Relaxed surfaces of CsSc3Te4 (P-3m1)

Miller indices refer to the conventional cell with roughly a = 4.2 Å, c = 15.6 Å. A slab's termination, or an adsorbate's site, needn't be the most stable one. Unless it was free, the lattice is the bulk crystal's, which may come from another functional.

A (10-10) slab (3 Cs, 9 Sc and 12 Te atoms), relaxed in r2SCAN+rVV10:
24
Lattice="4.2492 0 0 0 15.5879 0 0 0 26.1932" pbc="T T F"
Te 0 12.374 8.028
Te 0 6.158 8.267
Cs 2.125 15.395 8.782
Sc 2.125 11.265 9.531
Sc 2.125 4.567 9.646
Sc 2.125 7.687 9.62
Te 0 2.744 10.48
Te 0 9.466 10.687
Te 2.125 12.85 11.879
Te 2.125 6.093 12.022
Cs 0 0 13.097
Sc 0 4.323 13.058
Sc 0 7.794 13.097
Sc 0 11.265 13.135
Te 2.125 9.495 14.172
Te 2.125 2.738 14.314
Te 0 6.122 15.506
Te 0 12.844 15.713
Sc 2.125 11.02 16.547
Sc 2.125 7.901 16.574
Sc 2.125 4.323 16.662
Cs 2.125 0.193 17.411
Te 0 9.43 17.926
Te 0 3.214 18.165

A (21-30) slab (8 Cs, 24 Sc and 32 Te atoms), relaxed in r2SCAN+rVV10:
64
Lattice="11.2424 0 0 0 15.5879 0 0 0 27.0435" pbc="T T F"
Te 0.938 12.366 7.96
Cs 3.44 15.395 8.089
Te 0.92 6.104 8.261
Te 5.45 2.996 8.876
Te 5.42 9.406 9.068
Sc 3.08 7.754 9.24
Sc 3.079 11.063 9.188
Cs 10.295 15.52 9.167
Sc 3.077 4.397 9.256
Te 8.045 12.624 9.397
Te 8.14 6.149 9.548
Sc 10.473 11.368 10.094
Sc 10.515 4.565 10.242
Sc 10.5 7.668 10.207
Te 1.436 2.6 10.57
Te 1.464 9.458 10.797
Cs 6.459 0.034 11.145
Te 4.037 12.873 11.053
Sc 6.516 4.361 11.249
Te 4.066 6.09 11.278
Sc 6.475 7.804 11.344
Sc 6.429 11.204 11.278
Te 8.857 2.747 11.726
Te 8.847 9.517 11.799
Te 0.055 12.898 12.318
Te 0.09 6.075 12.469
Sc 2.427 4.279 12.934
Sc 2.438 11.254 12.948
Cs 2.514 0.022 12.971
Sc 2.438 7.785 12.983
Te 4.934 2.854 13.318
Te 4.827 9.494 13.33
Te 7.219 6.093 13.713
Te 7.112 12.734 13.726
Sc 9.608 4.334 14.096
Sc 9.607 7.803 14.06
Sc 9.618 11.309 14.109
Cs 9.532 15.566 14.072
Te 0.713 9.513 14.574
Te 0.748 2.69 14.725
Te 3.198 6.071 15.244
Te 3.188 12.841 15.318
Sc 5.57 7.784 15.7
Sc 5.616 4.384 15.765
Te 7.979 9.498 15.765
Sc 5.529 11.227 15.795
Cs 5.587 15.554 15.898
Te 8.008 2.715 15.99
Te 10.581 6.13 16.246
Te 10.61 12.988 16.473
Sc 1.545 7.919 16.837
Sc 1.531 11.023 16.801
Sc 1.573 4.22 16.949
Te 3.906 9.439 17.496
Te 4.001 2.964 17.646
Sc 8.966 7.834 17.803
Sc 8.969 11.191 17.787
Cs 1.751 0.068 17.876
Sc 8.966 4.525 17.856
Te 6.625 6.182 17.976
Te 6.596 12.591 18.168
Te 11.126 9.484 18.782
Cs 8.606 0.193 18.955
Te 11.108 3.222 19.083

A (11-20) slab (5 Cs, 15 Sc and 20 Te atoms), relaxed in r2SCAN+rVV10:
40
Lattice="7.3599 0 0 0 15.5879 0 0 0 24.8785" pbc="T T F"
Cs 0 0 7.479
Te 2.311 3.023 7.952
Te 5.049 12.565 7.952
Te 5.083 6.141 8.153
Te 2.277 9.447 8.153
Sc 0.024 4.461 8.656
Sc 0 7.794 8.696
Sc 7.336 11.126 8.656
Cs 3.68 0 9.939
Sc 3.717 4.365 10.149
Sc 3.643 11.223 10.149
Sc 3.68 7.794 10.211
Te 6.09 2.679 10.322
Te 1.27 12.909 10.322
Te 1.336 6.104 10.501
Te 6.024 9.484 10.501
Cs 0 0 12.439
Te 2.537 2.834 12.439
Sc 0.01 4.307 12.439
Te 4.918 6.08 12.439
Sc 0 7.794 12.439
Te 2.442 9.508 12.439
Sc 7.35 11.281 12.439
Te 4.823 12.754 12.439
Te 1.336 6.104 14.378
Te 6.024 9.484 14.378
Te 6.09 2.679 14.556
Te 1.27 12.909 14.556
Sc 3.717 4.365 14.729
Sc 3.68 7.794 14.668
Sc 3.643 11.223 14.729
Cs 3.68 0 14.94
Sc 0.024 4.461 16.223
Sc 0 7.794 16.182
Sc 7.336 11.126 16.223
Te 5.083 6.141 16.726
Te 2.277 9.447 16.726
Te 2.311 3.023 16.926
Te 5.049 12.565 16.926
Cs 0 0 17.4
